Relaxed structures from a DFT study of these cases:
- the reaction ZrCl* + F* + HCl(g) → ZrCl2* + HF(g) at a top Zr atom (originally bonded to already come out onto the surface, 6.4 Å from its site, and has 6 F) on fluorinated monoclinic ZrO2(-111), with 18.0 F per nm²
- the reaction ZrCl2* + 2 F* → Zr vacancy + ZrF2Cl2(g) at a top Zr atom (originally bonded to already come out onto the surface, 6.4 Å from its site, and has 6 F) on fluorinated monoclinic ZrO2(-111), with 18.0 F per nm²
- the reaction Zr* + 4 F* → Zr vacancy + ZrF4(g) at a top Zr atom (originally bonded to already come out onto the surface, 6.4 Å from its site, and has 6 F) on fluorinated monoclinic ZrO2(-111), with 18.0 F per nm²
- the reaction Zr* + 4 F* + 2 HCl(g) → Zr vacancy + ZrF2Cl2(g) + 2 HF(g) at a top Zr atom (originally bonded to already come out onto the surface, 6.4 Å from its site, and has 6 F) on fluorinated monoclinic ZrO2(-111), with 18.0 F per nm²
- the reaction ZrCl* + F* + SiCl4(g) → ZrCl2* + SiFCl3(g) at a top Zr atom (originally bonded to already come out onto the surface, 6.4 Å from its site, and has 6 F) on fluorinated monoclinic ZrO2(-111), with 18.0 F per nm²
- the reaction Zr* + 4 F* + 2 SiCl4(g) → Zr vacancy + ZrF2Cl2(g) + 2 SiFCl3(g) at a top Zr atom (originally bonded to already come out onto the surface, 6.4 Å from its site, and has 6 F) on fluorinated monoclinic ZrO2(-111), with 18.0 F per nm²
- a top Zr atom (originally bonded to already come out onto the surface, 6.4 Å from its site, and has 6 F) carrying 1 Cl (the surface has 1 F fewer) on fluorinated monoclinic ZrO2(-111), with 18.0 F per nm²
- a top Zr atom (originally bonded to already come out onto the surface, 6.4 Å from its site, and has 6 F) carrying 2 Cl (the surface has 2 F fewer) on fluorinated monoclinic ZrO2(-111), with 18.0 F per nm²

They can include metastable forms and reference structures, such as a clean host or a free molecule. Learned potentials proposed many of the starting structures, and made any amorphous part.

A slab (Cl2F46O48Zr36), relaxed in r2SCAN+rVV10 with the first 48 atoms held:
132
Lattice="11.9703 0 0 -4.9808 11.1149 0 0 0 30" pbc="T T F"
F 9.416 1.998 6.005
F 3.769 5.708 6.004
F -1.879 9.416 6
F 6.556 1.361 6.582
F 0.907 5.067 6.582
F 7.224 8.771 6.582
F 2.499 2.951 6.812
F 8.819 6.657 6.812
F 3.168 10.36 6.813
F -0.054 2.424 6.918
F 6.268 6.127 6.92
F 0.618 9.832 6.919
F 1.662 0.015 7.116
F 7.983 3.722 7.116
F 2.332 7.427 7.116
F 10.669 0.321 7.457
F 5.018 4.027 7.457
F -0.633 7.733 7.457
Zr 9.733 2.516 7.792
Zr 4.082 6.221 7.793
Zr -1.568 9.925 7.79
O 4.276 0.652 7.855
O -1.375 4.358 7.854
O 4.945 8.062 7.856
Zr 6.382 0.217 8.083
Zr 0.73 3.923 8.081
Zr 7.05 7.628 8.082
Zr 3.832 2.529 8.253
Zr -1.818 6.235 8.253
Zr 4.502 9.94 8.254
F 8.421 0.907 8.529
F 2.77 4.612 8.528
F -2.88 8.319 8.529
Zr 0.496 0.382 8.725
Zr 6.815 4.087 8.724
Zr 1.165 7.793 8.724
F 1.828 2.098 8.913
F 8.149 5.802 8.914
F 2.499 9.507 8.915
O 5.924 2.207 8.965
O 0.273 5.912 8.964
O 6.593 9.617 8.966
O -0.662 2.122 9.224
O 5.658 5.827 9.225
O 0.008 9.533 9.225
O 8.57 3.279 9.473
O 2.92 6.984 9.473
O -2.73 10.69 9.473
O 3.841 2.969 10.19
O -1.82 6.661 10.203
O 4.532 10.38 10.21
O 6.658 0.24 10.516
O 0.977 3.877 10.494
O 7.365 7.639 10.579
O 0.248 0.305 10.821
O 6.55 3.998 10.826
O 0.88 7.736 10.826
Zr 5.566 2.012 11.103
Zr -0.085 5.722 11.126
Zr 6.208 9.424 11.144
O 4.232 0.458 11.279
Zr -0.292 2.35 11.276
O 4.951 7.852 11.257
Zr 0.401 9.767 11.342
O -1.4 4.149 11.35
Zr 6.056 6.054 11.404
Zr 8.595 3.549 11.5
Zr 2.962 7.241 11.546
Zr -2.671 10.975 11.518
O 9.729 1.749 11.562
O 4.128 5.413 11.641
O -1.587 9.162 11.633
Zr 8.441 0.174 11.787
Zr 2.76 3.9 11.772
Zr -2.866 7.541 11.796
O 2.472 9.328 12.02
O 1.704 5.682 12.12
O 1.736 1.89 12.163
O 8.101 5.558 12.161
O 7.328 1.974 12.341
O -3.973 9.43 12.395
O 4.428 2.815 12.63
O -1.163 6.624 12.672
O 5.248 10.38 12.715
F -0.294 2.596 13.385
O 0.531 10.223 13.37
O 6.043 6.403 13.487
F 8.956 3.658 13.628
O 3.503 7.617 13.581
O 2.667 0.029 13.847
O 8.148 0.04 13.911
O 2.478 3.775 13.927
O -3.253 7.417 13.941
F 0.84 7.693 13.978
O 6.447 3.862 14.106
Zr 2.244 9.224 14.137
Zr 1.429 1.825 14.264
F 0.188 5.175 14.285
Zr 7.769 5.409 14.348
Zr 4.576 3.318 14.517
Zr -3.502 9.431 14.506
O 0.262 0.169 14.598
Zr -1.069 6.996 14.633
F 6.273 8.831 14.58
Zr 7.639 2.088 14.736
Zr 5.24 10.823 14.715
O 5.64 1.545 14.925
F 9.835 1.668 14.894
O -1.507 8.955 14.956
Zr 4.82 7.045 15.056
Zr -0.535 10.931 15.059
O 4.077 5.163 15.324
F -2.343 5.613 15.414
F 3.933 9.286 15.413
F 3.227 1.866 15.465
Zr 1.855 5.193 15.535
F 0.894 3.099 15.744
F 1.146 9.826 15.787
F 8.041 3.748 15.888
F 6.722 6.195 15.871
F 2.664 7.112 15.854
F 0.213 6.516 16.217
F 7.828 1.075 16.358
F -3.987 9.098 16.426
F 5.708 10.519 16.692
F -1.186 10.841 16.845
F 5.283 7.869 16.896
F 2.116 4.677 17.311
Zr 6.535 9.155 18.178
Cl 7.668 7.257 18.976
Cl -4.128 10.943 18.965
F 5.043 9.294 19.306

A slab (Cl2F46O48Zr36), relaxed in r2SCAN+rVV10 with the first 48 atoms held:
132
Lattice="11.9703 0 0 -4.9808 11.1149 0 0 0 30" pbc="T T F"
F 9.416 1.998 6.005
F 3.769 5.708 6.004
F -1.879 9.416 6
F 6.556 1.361 6.582
F 0.907 5.067 6.582
F 7.224 8.771 6.582
F 2.499 2.951 6.812
F 8.819 6.657 6.812
F 3.168 10.36 6.813
F -0.054 2.424 6.918
F 6.268 6.127 6.92
F 0.618 9.832 6.919
F 1.662 0.015 7.116
F 7.983 3.722 7.116
F 2.332 7.427 7.116
F 10.669 0.321 7.457
F 5.018 4.027 7.457
F -0.633 7.733 7.457
Zr 9.733 2.516 7.792
Zr 4.082 6.221 7.793
Zr -1.568 9.925 7.79
O 4.276 0.652 7.855
O -1.375 4.358 7.854
O 4.945 8.062 7.856
Zr 6.382 0.217 8.083
Zr 0.73 3.923 8.081
Zr 7.05 7.628 8.082
Zr 3.832 2.529 8.253
Zr -1.818 6.235 8.253
Zr 4.502 9.94 8.254
F 8.421 0.907 8.529
F 2.77 4.612 8.528
F -2.88 8.319 8.529
Zr 0.496 0.382 8.725
Zr 6.815 4.087 8.724
Zr 1.165 7.793 8.724
F 1.828 2.098 8.913
F 8.149 5.802 8.914
F 2.499 9.507 8.915
O 5.924 2.207 8.965
O 0.273 5.912 8.964
O 6.593 9.617 8.966
O -0.662 2.122 9.224
O 5.658 5.827 9.225
O 0.008 9.533 9.225
O 8.57 3.279 9.473
O 2.92 6.984 9.473
O -2.73 10.69 9.473
O 3.827 2.943 10.207
O -1.818 6.653 10.202
O 4.528 10.383 10.205
O 6.654 0.233 10.503
O 0.975 3.878 10.505
O 7.351 7.654 10.54
O 0.239 0.301 10.834
O 6.553 3.997 10.829
O 0.876 7.729 10.83
Zr 5.555 2.014 11.087
Zr -0.088 5.716 11.123
Zr 6.223 9.421 11.135
O 4.243 0.472 11.325
Zr -0.291 2.343 11.288
Zr 6.026 6.061 11.333
O 4.943 7.861 11.275
O -1.394 4.136 11.377
Zr 0.385 9.773 11.359
O 4.08 5.427 11.535
Zr 2.943 7.23 11.537
Zr -2.68 10.963 11.543
O 9.718 1.736 11.602
Zr 8.607 3.559 11.56
O -1.584 9.148 11.598
Zr 8.431 0.146 11.762
Zr 2.756 3.906 11.797
Zr -2.873 7.561 11.784
O 2.443 9.33 12.035
O 8.063 5.619 12.09
O 1.757 1.893 12.155
O 1.685 5.674 12.153
O 7.287 1.945 12.335
O -3.983 9.398 12.399
O 4.574 2.996 12.666
O -1.187 6.592 12.677
O 5.197 10.344 12.692
F -0.275 2.5 13.41
O 5.922 6.183 13.446
O 0.471 10.139 13.429
O 3.477 7.581 13.573
O 8.744 3.697 13.687
O -2.295 11.093 13.696
O 2.462 3.731 13.935
O -3.255 7.404 13.93
O 8.132 0.027 13.953
F 0.814 7.584 14.02
Zr 2.187 9.16 14.143
Zr 7.737 5.448 14.211
Zr 1.475 1.714 14.259
F 0.103 5.059 14.315
O 0.218 0.1 14.494
Zr 7.777 2.097 14.54
F 6.209 8.744 14.502
F 5.657 1.375 14.611
Zr 4.577 3.339 14.58
Zr -1.121 6.87 14.646
Zr -3.525 9.431 14.609
Zr 5.232 10.737 14.678
O 6.512 3.777 14.78
F 9.831 1.593 15.004
O -1.485 8.828 15.043
Zr 4.772 6.992 15.053
Zr -0.656 10.724 15.193
F 3.373 1.83 15.378
O 4.014 5.124 15.351
F 3.894 9.24 15.413
Zr 1.798 5.124 15.546
F -2.488 5.571 15.489
F 0.962 2.973 15.77
F 6.706 6.25 15.793
F 2.621 7.05 15.843
F 1.119 9.636 15.811
F -2.664 10.774 16.047
F 0.161 6.406 16.243
F 7.638 1.786 16.411
F 7.82 8.722 16.4
F 5.759 10.406 16.638
F 4.744 0.292 16.911
F 5.16 7.763 16.914
F 2.073 4.634 17.326
Zr 6.47 8.991 18.174
F -4.302 10.354 18.675
Cl 7.464 7.076 19.103
Cl 4.653 9.456 19.57

A slab (Cl2F46O48Zr36), relaxed in r2SCAN+rVV10 with the first 48 atoms held:
132
Lattice="11.9703 0 0 -4.9808 11.1149 0 0 0 30" pbc="T T F"
F 9.416 1.998 6.005
F 3.769 5.708 6.004
F -1.879 9.416 6
F 6.556 1.361 6.582
F 0.907 5.067 6.582
F 7.224 8.771 6.582
F 2.499 2.951 6.812
F 8.819 6.657 6.812
F 3.168 10.36 6.813
F -0.054 2.424 6.918
F 6.268 6.127 6.92
F 0.618 9.832 6.919
F 1.662 0.015 7.116
F 7.983 3.722 7.116
F 2.332 7.427 7.116
F 10.669 0.321 7.457
F 5.018 4.027 7.457
F -0.633 7.733 7.457
Zr 9.733 2.516 7.792
Zr 4.082 6.221 7.793
Zr -1.568 9.925 7.79
O 4.276 0.652 7.855
O -1.375 4.358 7.854
O 4.945 8.062 7.856
Zr 6.382 0.217 8.083
Zr 0.73 3.923 8.081
Zr 7.05 7.628 8.082
Zr 3.832 2.529 8.253
Zr -1.818 6.235 8.253
Zr 4.502 9.94 8.254
F 8.421 0.907 8.529
F 2.77 4.612 8.528
F -2.88 8.319 8.529
Zr 0.496 0.382 8.725
Zr 6.815 4.087 8.724
Zr 1.165 7.793 8.724
F 1.828 2.098 8.913
F 8.149 5.802 8.914
F 2.499 9.507 8.915
O 5.924 2.207 8.965
O 0.273 5.912 8.964
O 6.593 9.617 8.966
O -0.662 2.122 9.224
O 5.658 5.827 9.225
O 0.008 9.533 9.225
O 8.57 3.279 9.473
O 2.92 6.984 9.473
O -2.73 10.69 9.473
O 3.829 2.952 10.209
O -1.812 6.646 10.204
O 4.529 10.389 10.198
O 6.65 0.237 10.499
O 0.984 3.903 10.508
O 7.342 7.649 10.53
O 0.227 0.295 10.833
O 6.549 4 10.832
O 0.886 7.717 10.835
Zr 5.547 2.021 11.093
Zr -0.085 5.721 11.133
Zr 6.221 9.421 11.132
O 4.251 0.472 11.329
Zr -0.274 2.341 11.298
Zr 6.027 6.062 11.329
O 4.93 7.862 11.27
O -1.385 4.143 11.387
Zr 0.382 9.771 11.351
Zr 2.951 7.224 11.536
Zr -2.686 10.979 11.545
O 9.724 1.739 11.613
Zr 8.614 3.563 11.557
O 4.073 5.424 11.551
O -1.58 9.15 11.577
Zr 8.431 0.155 11.746
Zr 2.739 3.883 11.806
Zr -2.867 7.565 11.77
O 2.451 9.33 12.029
O 1.767 1.901 12.108
O 8.079 5.617 12.075
O 1.679 5.667 12.239
O 7.28 1.954 12.325
O -3.973 9.384 12.37
O 4.538 2.993 12.694
O -1.158 6.636 12.683
O 5.166 10.322 12.682
F -0.257 2.5 13.399
O 5.974 6.27 13.422
O 0.464 10.077 13.429
O 3.437 7.553 13.597
O 8.725 3.702 13.685
O -2.266 11.077 13.678
O 8.116 0.047 13.936
O -3.249 7.402 13.92
O 2.383 3.719 13.98
F 0.899 7.483 14.103
Zr 2.212 9.201 14.133
Zr 7.729 5.449 14.198
O 0.22 0.039 14.344
Zr 1.476 1.687 14.33
F 0.017 5.036 14.334
Zr 7.741 2.108 14.529
F 6.244 8.754 14.477
F 5.636 1.365 14.591
Zr 4.526 3.376 14.602
Zr -3.523 9.433 14.574
Zr -1.172 6.88 14.665
Zr 5.261 10.802 14.653
O 6.475 3.792 14.756
F 9.803 1.629 14.991
Zr 4.854 7.097 15.048
O -1.484 8.838 15.056
O 4.041 5.245 15.176
Zr 1.853 5.505 15.159
Zr -0.663 10.729 15.188
F 3.385 1.842 15.405
F 3.965 9.282 15.367
F 9.446 5.579 15.504
F 6.708 6.246 15.798
F 1.15 9.677 15.8
F 0.68 2.307 15.927
F 2.749 7.209 15.956
F -2.713 10.821 15.996
F 0.164 6.524 16.204
F 7.595 1.801 16.4
F 7.856 8.718 16.378
F 5.839 10.457 16.591
F 1.907 4.507 16.731
F 4.695 0.248 16.932
F 5.242 7.839 16.919
Zr 6.557 9.073 18.164
F -4.178 10.415 18.619
Cl 7.517 7.159 19.13
Cl 4.749 9.592 19.555
